Relaxed point defects in V2C (P-3m1)

Each is one defect in a periodic cell, named by the atoms that it adds and removes. Nearby atoms may have rearranged, and its site needn't be the most stable one. Unless it was free, the lattice is the bulk crystal's, which may come from another functional.

Ta in place of one V atom (C24TaV47), relaxed in r2SCAN:
72
Lattice="8.6306 4.9829 0 -8.6306 4.9829 0 28.7688 0 9.0043" pbc="T T T"
V 2.899 1.659 1.137
V 5.754 1.661 1.143
V 7.18 4.134 1.137
V 10.081 4.133 1.137
V -1.448 4.172 1.137
V 1.449 4.173 1.137
V 4.316 4.153 1.144
V 0 6.643 1.144
V 2.877 6.644 1.141
V 5.731 6.643 1.137
V 4.314 9.135 1.144
Ta 8.631 6.644 1.23
V 10.068 0.836 3.355
V 5.748 3.32 3.356
V 8.63 3.336 3.354
V 11.513 3.32 3.355
V 14.397 3.315 3.354
V 4.311 5.81 3.355
V 7.174 5.804 3.401
V 10.086 5.803 3.401
V 12.951 5.809 3.356
V 15.824 5.82 3.356
V 8.631 8.325 3.401
V 11.496 8.297 3.354
C 10.069 2.495 4.497
C 12.949 2.49 4.497
C 15.824 2.492 4.524
C 18.699 2.49 4.524
C 8.63 4.984 4.524
C 11.519 4.976 4.513
C 14.388 4.982 4.498
C 17.262 4.996 4.513
C 20.135 4.981 4.497
C 23.004 4.977 4.513
C 12.944 7.472 4.498
C 15.822 7.478 4.498
V 12.953 4.148 5.643
V 21.569 4.148 5.643
V 14.384 6.644 5.643
V 20.138 6.644 5.638
V 17.261 6.652 5.643
V 17.261 1.661 5.665
V 20.145 1.659 5.652
V 24.448 4.147 5.652
V 15.821 4.159 5.652
V 18.704 4.158 5.652
V 23.008 6.644 5.652
V 18.703 9.129 5.652
V 28.77 3.329 7.845
V 18.693 5.811 7.845
V 21.583 5.809 7.845
V 24.454 0.834 7.855
V 20.138 3.305 7.851
V 23.012 3.32 7.855
V 25.877 3.331 7.851
V 24.453 5.815 7.859
V 27.329 5.812 7.859
V 30.21 5.812 7.855
V 23.03 8.313 7.851
V 25.894 8.305 7.859
C 24.446 2.495 8.997
C 27.298 2.511 8.971
C 30.24 2.51 8.971
C 20.138 4.945 8.971
C 23.017 4.98 9
C 25.886 4.987 9
C 28.77 4.986 9
C 31.652 4.987 8.997
C 34.519 4.982 9
C 24.46 7.478 9
C 27.33 7.467 9
C 30.207 7.466 8.997
